Relaxed structures: F-43m AlSb(111)B on R-3 ZnGeO3(0001)

4 cells of AlSb(111)B on 3 of ZnGeO3(0001), with [10-1] along [10-10]; the film is strained by −1.4% and −1.4% in the plane and +0.8% along its normal. The learned potential PET-MAD placed the film on the substrate, for up to three pairs of terminations. DFT then relaxed up to 6 Å on each side of the interface, with the rest of the substrate held and the rest of the film rigid, and the same atoms of each slab alone.

The interface (28 Al, 24 Ge, 72 O, 28 Sb and 24 Zn atoms), relaxed in r2SCAN+rVV10:
176
Lattice="0 8.6005 0 -7.4482 -4.3002 0 0 0 56" pbc="T T F"
Zn -4.964 -0.001 7.378
Zn -7.447 4.299 7.378
Zn -2.481 4.299 7.378
O -5.872 -1.62 7.657
O -3.107 0.025 7.655
O -5.917 1.595 7.654
O -0.952 1.595 7.654
O -3.389 2.681 7.657
O -5.59 4.325 7.655
O -0.625 4.325 7.655
O -3.434 5.895 7.654
O -0.906 6.981 7.657
Ge -2.483 -1.434 8.614
Ge -4.966 2.866 8.614
Ge -0.001 2.866 8.614
Ge -4.966 -2.868 8.771
Ge -2.483 1.432 8.771
Ge 0 5.733 8.771
O -6.582 -2.705 9.764
O -4.015 -1.551 9.765
O -6.782 -0.047 9.765
O -1.817 -0.047 9.765
O -4.099 1.595 9.764
O -6.498 2.75 9.765
O -1.532 2.75 9.765
O -4.3 4.253 9.765
O -1.616 5.896 9.764
Zn -4.965 -0.001 10.586
Zn -2.482 4.299 10.586
Zn 0.001 8.599 10.586
Zn -2.483 -1.433 11.48
Zn -4.965 2.867 11.48
Zn 0 2.867 11.48
O -5.615 -1.367 12.267
O -3.457 0.121 12.267
O -5.824 1.246 12.267
O -0.859 1.246 12.267
O -3.132 2.933 12.267
O -5.94 4.421 12.267
O -0.974 4.421 12.267
O -3.342 5.546 12.267
O -0.65 7.234 12.267
Ge -4.965 -2.867 13.176
Ge -2.483 1.433 13.176
Ge 0 5.734 13.176
Ge -4.965 0 13.473
Ge 0 0 13.473
Ge -2.483 4.3 13.473
O -6.474 -2.988 14.381
O -4.316 -1.5 14.381
O -6.589 0.187 14.381
O -1.624 0.187 14.381
O -3.991 1.313 14.381
O -6.798 2.8 14.381
O -1.833 2.8 14.381
O -4.107 4.487 14.381
O -1.509 5.613 14.381
Zn -2.483 -1.433 15.158
Zn -4.965 2.867 15.158
Zn 0 2.867 15.158
Zn -4.965 -2.867 16.086
Zn -2.483 1.433 16.086
Zn 0 5.734 16.086
O -5.94 -1.313 16.863
O -3.342 -0.187 16.863
O -5.615 1.5 16.863
O -0.65 1.5 16.863
O -3.457 2.988 16.863
O -5.824 4.113 16.863
O -0.859 4.113 16.863
O -3.132 5.8 16.863
O -0.974 7.288 16.863
Ge -4.965 0 17.772
Ge 0 0 17.772
Ge -2.483 4.3 17.772
Ge -2.483 -1.433 18.069
Ge -4.965 2.867 18.069
Ge 0 2.867 18.069
O -6.798 -2.933 18.977
O -4.107 -1.246 18.977
O -6.474 -0.121 18.977
O -1.509 -0.121 18.977
O -4.316 1.367 18.977
O -6.589 3.054 18.977
O -1.624 3.054 18.977
O -3.991 4.179 18.977
O -1.833 5.667 18.977
Zn -2.485 1.44 19.719
Zn -4.964 5.731 19.735
Zn -0.003 5.732 19.749
Zn -4.934 0.042 20.698
Zn -7.431 4.205 20.683
Zn -2.571 4.356 20.721
O -0.992 1.513 21.339
O -0.655 4.403 21.408
O -5.862 -1.615 21.483
O -3.135 0.041 21.473
O -5.923 1.54 21.508
O -3.332 2.699 21.467
O -5.643 4.366 21.496
O -3.498 5.917 21.467
O -0.876 6.95 21.473
Ge -0.089 2.859 22.085
Ge -2.473 -1.425 22.457
Ge -4.943 2.879 22.514
Ge -2.486 1.426 22.624
Ge -5.007 -2.872 22.666
Ge -7.433 1.439 22.684
O -1.792 -0.009 23.536
O -1.398 2.757 23.479
O -4.028 -1.596 23.634
O -4.022 1.634 23.559
O -6.485 2.705 23.581
O -4.311 4.309 23.557
O -1.607 5.891 23.57
O -6.603 -2.737 23.735
O -6.732 -0.07 23.668
Zn -4.713 0.089 24.483
Zn -0.069 8.367 24.483
Al -0.015 2.891 24.628
Zn -3.026 5.217 24.726
Sb -4.064 0.73 26.951
Sb -0.219 7.492 26.96
Sb -3.783 5.175 27.14
Sb -0.21 3.029 27.2
Al -2.774 2.878 27.919
Al -6.309 -3.421 27.998
Al -2.647 -1.219 28.033
Al -6.471 1.009 27.951
Sb -6.411 0.914 30.624
Sb -2.679 3.021 30.606
Sb -6.378 -3.396 30.654
Sb -2.663 -1.243 30.678
Al -5.152 -1.249 31.56
Al -1.428 0.901 31.56
Al -5.152 3.051 31.56
Al -1.428 5.201 31.56
Sb -5.153 -1.25 34.229
Sb -1.429 0.9 34.229
Sb -5.153 3.05 34.229
Sb -1.429 5.2 34.229
Al -3.911 0.901 35.147
Al -0.187 3.051 35.147
Al -3.911 5.201 35.147
Al -0.187 7.351 35.147
Sb -3.911 0.9 37.816
Sb -0.187 3.05 37.816
Sb -3.911 5.2 37.816
Sb -0.187 7.351 37.816
Al -6.393 -3.399 38.734
Al -2.669 -1.249 38.734
Al -6.393 0.901 38.734
Al -2.669 3.051 38.734
Sb -6.394 -3.4 41.403
Sb -2.67 -1.25 41.403
Sb -6.394 0.9 41.403
Sb -2.67 3.05 41.403
Al -5.152 -1.249 42.321
Al -1.428 0.901 42.321
Al -5.152 3.051 42.321
Al -1.428 5.201 42.321
Sb -5.162 -1.259 44.971
Sb -1.405 0.91 44.97
Sb -5.168 3.081 44.97
Sb -1.43 5.209 45.002
Al -3.912 0.913 45.797
Al -0.184 3.059 45.963
Al -3.914 5.21 45.965
Al -0.189 7.361 45.967
Sb -3.907 0.907 48.503
Al -2.566 -1.4 48.596
Al -6.575 0.901 48.599
Sb -0.014 2.768 48.644
Al -2.566 3.216 48.603
Sb -4.226 5.209 48.65
Sb -0.011 7.639 48.648

The strained slab of F-43m AlSb(111)B alone (28 Al and 28 Sb atoms), relaxed in r2SCAN+rVV10:
56
Lattice="0 8.6005 0 -7.4482 -4.3002 0 0 0 35.84" pbc="T T F"
Al -5.188 -1.278 6.513
Sb -0.217 7.33 7.337
Sb -3.998 0.78 7.706
Sb -0.115 3.029 7.701
Sb -3.992 5.267 7.695
Al -2.702 3.025 8.31
Al -2.52 -1.276 8.649
Al -6.516 1.034 8.649
Al -6.512 -3.577 8.65
Sb -2.701 3.022 11.077
Sb -6.427 -3.432 11.287
Sb -2.694 -1.277 11.284
Sb -6.427 0.879 11.285
Al -5.182 -1.276 12.149
Al -1.458 0.874 12.149
Al -5.182 3.024 12.149
Al -1.458 5.174 12.149
Sb -5.182 -1.277 14.817
Sb -1.458 0.874 14.817
Sb -5.182 3.024 14.817
Sb -1.458 5.174 14.817
Al -3.94 0.874 15.735
Al -0.216 3.024 15.735
Al -3.94 5.174 15.735
Al -0.216 7.324 15.735
Sb -3.941 0.874 18.404
Sb -0.217 3.024 18.404
Sb -3.941 5.174 18.404
Sb -0.217 7.324 18.404
Al -6.423 -3.426 19.322
Al -2.699 -1.276 19.322
Al -6.423 0.874 19.322
Al -2.699 3.024 19.322
Sb -6.424 -3.427 21.991
Sb -2.7 -1.277 21.991
Sb -6.424 0.874 21.991
Sb -2.7 3.024 21.991
Al -5.182 -1.276 22.909
Al -1.458 0.874 22.909
Al -5.182 3.024 22.909
Al -1.458 5.174 22.909
Sb -5.192 -1.286 25.559
Sb -1.435 0.883 25.559
Sb -5.198 3.055 25.558
Sb -1.46 5.183 25.59
Al -3.942 0.887 26.386
Al -0.214 3.032 26.552
Al -3.943 5.183 26.553
Al -0.218 7.334 26.555
Sb -3.936 0.88 29.092
Al -2.595 -1.427 29.185
Al -6.604 0.874 29.187
Sb -0.043 2.741 29.233
Al -2.595 3.19 29.192
Sb -4.255 5.182 29.238
Sb -0.041 7.612 29.237

The interface (28 Al, 24 Ge, 72 O, 28 Sb and 24 Zn atoms), relaxed in r2SCAN+rVV10:
176
Lattice="0 8.6005 0 -7.4482 -4.3002 0 0 0 57.6" pbc="T T F"
Zn -4.964 -0.001 6.67
Zn -7.447 4.299 6.67
Zn -2.481 4.299 6.67
O -5.872 -1.62 6.95
O -3.107 0.025 6.947
O -5.917 1.595 6.947
O -0.952 1.595 6.947
O -3.389 2.681 6.95
O -5.59 4.325 6.947
O -0.625 4.325 6.947
O -3.434 5.895 6.947
O -0.906 6.981 6.95
Ge -2.483 -1.434 7.906
Ge -4.966 2.866 7.906
Ge -0.001 2.866 7.906
Ge -4.966 -2.868 8.064
Ge -2.483 1.432 8.064
Ge 0 5.733 8.064
O -6.582 -2.705 9.056
O -4.015 -1.551 9.058
O -6.782 -0.047 9.058
O -1.817 -0.047 9.058
O -4.099 1.595 9.056
O -6.498 2.75 9.058
O -1.532 2.75 9.058
O -4.3 4.253 9.058
O -1.616 5.896 9.056
Zn -4.965 -0.001 9.878
Zn -2.482 4.299 9.878
Zn 0.001 8.599 9.878
Zn -2.483 -1.433 10.772
Zn -4.965 2.867 10.772
Zn 0 2.867 10.772
O -5.615 -1.367 11.56
O -3.457 0.121 11.56
O -5.824 1.246 11.56
O -0.859 1.246 11.56
O -3.132 2.933 11.56
O -5.94 4.421 11.56
O -0.974 4.421 11.56
O -3.342 5.546 11.56
O -0.65 7.234 11.56
Ge -4.965 -2.867 12.468
Ge -2.483 1.433 12.468
Ge 0 5.734 12.468
Ge -4.965 0 12.765
Ge 0 0 12.765
Ge -2.483 4.3 12.765
O -6.474 -2.988 13.674
O -4.316 -1.5 13.674
O -6.589 0.187 13.674
O -1.624 0.187 13.674
O -3.991 1.313 13.674
O -6.798 2.8 13.674
O -1.833 2.8 13.674
O -4.107 4.487 13.674
O -1.509 5.613 13.674
Zn -2.483 -1.433 14.451
Zn -4.965 2.867 14.451
Zn 0 2.867 14.451
Zn -4.965 -2.867 15.378
Zn -2.483 1.433 15.378
Zn 0 5.734 15.378
O -5.94 -1.313 16.155
O -3.342 -0.187 16.155
O -5.615 1.5 16.155
O -0.65 1.5 16.155
O -3.457 2.988 16.155
O -5.824 4.113 16.155
O -0.859 4.113 16.155
O -3.132 5.8 16.155
O -0.974 7.288 16.155
Ge -4.965 0 17.064
Ge 0 0 17.064
Ge -2.483 4.3 17.064
Ge -2.483 -1.433 17.361
Ge -4.965 2.867 17.361
Ge 0 2.867 17.361
O -6.798 -2.933 18.27
O -4.107 -1.246 18.27
O -6.474 -0.121 18.27
O -1.509 -0.121 18.27
O -4.316 1.367 18.27
O -6.589 3.054 18.27
O -1.624 3.054 18.27
O -3.991 4.179 18.27
O -1.833 5.667 18.27
Zn -2.486 1.425 19.039
Zn -4.957 5.735 19.039
Zn -0.006 5.74 19.039
Zn -7.44 -4.284 19.975
Zn -4.984 -0.001 19.975
Zn -2.473 4.286 19.975
O -3.145 0.059 20.729
O -3.446 5.847 20.73
O -0.859 6.994 20.73
O -5.849 -1.609 20.775
O -5.911 1.559 20.795
O -0.953 1.569 20.776
O -3.361 2.704 20.795
O -5.625 4.337 20.796
O -0.647 4.34 20.775
Ge -2.483 -1.434 21.703
Ge -4.965 2.865 21.803
Ge 0 2.866 21.779
Ge -7.445 1.439 21.914
Ge -2.491 1.433 21.913
Ge -4.964 5.728 21.913
O -4.005 -1.586 22.823
O -1.854 -0.039 22.822
O -1.591 5.925 22.822
O -6.536 -2.682 22.902
O -6.824 -0.018 22.902
O -4.061 1.601 22.904
O -6.514 2.717 22.902
O -1.539 2.7 22.9
O -4.323 4.283 22.901
Zn -4.963 -0.017 23.298
Zn -0.016 0.006 23.297
Zn -2.471 4.31 23.299
Sb -5.103 -1.397 25.877
Sb -1.141 0.829 25.872
Sb -1.227 4.883 25.873
Al -3.36 0.16 27.073
Al -0.003 2.881 27.131
Al -3.421 5.63 27.087
Al -0.681 7.138 27.069
Sb -3.707 0.767 29.654
Sb -7.427 2.841 29.652
Sb -3.779 5.019 29.661
Sb -0.006 2.881 29.76
Al -6.246 -3.585 30.604
Al -2.487 -1.426 30.584
Al -6.182 0.713 30.602
Al -2.487 2.908 30.605
Sb -6.207 -3.564 33.273
Sb -2.483 -1.414 33.273
Sb -6.207 0.736 33.273
Sb -2.483 2.886 33.273
Al -4.965 -1.414 34.191
Al -1.241 0.737 34.191
Al -4.965 2.887 34.191
Al -1.241 5.037 34.191
Sb -4.966 -1.414 36.86
Sb -1.242 0.736 36.86
Sb -4.966 2.886 36.86
Sb -1.242 5.036 36.86
Al -3.724 0.737 37.778
Al 0 2.887 37.778
Al -3.724 5.037 37.778
Al 0 7.187 37.778
Sb -3.724 0.736 40.447
Sb 0 2.886 40.447
Sb -3.724 5.036 40.447
Sb 0 7.186 40.447
Al -6.207 -3.564 41.365
Al -2.482 -1.414 41.365
Al -6.207 0.736 41.365
Al -2.482 2.887 41.365
Sb -6.207 -3.564 44.034
Sb -2.483 -1.414 44.034
Sb -6.207 0.736 44.034
Sb -2.483 2.886 44.034
Al -4.963 -1.417 44.692
Al -4.955 2.881 44.954
Al -1.242 5.025 44.957
Al -1.258 0.766 45.117
Sb -4.944 -1.455 47.256
Sb -4.978 2.74 47.67
Sb -1.117 4.979 47.676
Al -3.704 4.992 47.859
Sb -1.383 0.998 47.999
Al -0.097 7.357 47.995
Al -7.032 -1.266 48.846
Al -4.033 0.445 48.831
Sb -5.568 -0.326 50.864

The strained slab of F-43m AlSb(111)B alone (28 Al and 28 Sb atoms), relaxed in r2SCAN+rVV10:
56
Lattice="0 8.6005 0 -7.4482 -4.3002 0 0 0 38.4" pbc="T T F"
Sb -5.069 -1.433 6.711
Sb -1.195 0.813 6.709
Sb -1.207 4.931 6.713
Al -3.41 0.166 7.944
Al -0.003 2.875 7.947
Al -0.651 7.17 7.944
Al -3.407 5.585 7.951
Sb -3.743 0.748 10.532
Sb -7.42 2.87 10.53
Sb -3.746 4.992 10.533
Sb -0.004 2.871 10.589
Al -2.486 -1.43 11.443
Al -6.219 -3.568 11.465
Al -6.216 0.709 11.464
Al -2.472 2.871 11.466
Sb -6.205 0.714 14.133
Sb -2.481 2.864 14.133
Sb -6.205 5.014 14.133
Sb -2.481 7.164 14.133
Al -4.964 -1.435 15.051
Al -1.24 0.715 15.051
Al -4.964 2.865 15.051
Al -1.24 5.015 15.051
Sb -4.964 -1.436 17.72
Sb -1.24 0.714 17.72
Sb -4.964 2.864 17.72
Sb -1.24 5.014 17.72
Al -7.446 -1.435 18.638
Al -3.722 0.715 18.638
Al -7.446 2.865 18.638
Al -3.722 5.015 18.638
Sb -7.447 -1.436 21.307
Sb -3.723 0.714 21.307
Sb -7.447 2.864 21.307
Sb -3.723 5.014 21.307
Al -6.205 0.715 22.225
Al -2.481 2.865 22.225
Al -6.205 5.015 22.225
Al -2.481 7.165 22.225
Sb -6.205 0.714 24.893
Sb -2.481 2.864 24.893
Sb -6.205 5.014 24.893
Sb -2.481 7.164 24.893
Al -4.962 -1.439 25.552
Al -4.954 2.859 25.813
Al -1.24 5.003 25.817
Al -1.256 0.744 25.977
Sb -4.942 -1.476 28.116
Sb -4.976 2.718 28.53
Sb -1.115 4.957 28.536
Al -3.702 4.97 28.719
Sb -1.382 0.976 28.858
Al -0.096 7.335 28.855
Al -7.03 -1.287 29.706
Al -4.031 0.424 29.691
Sb -5.566 -0.348 31.724
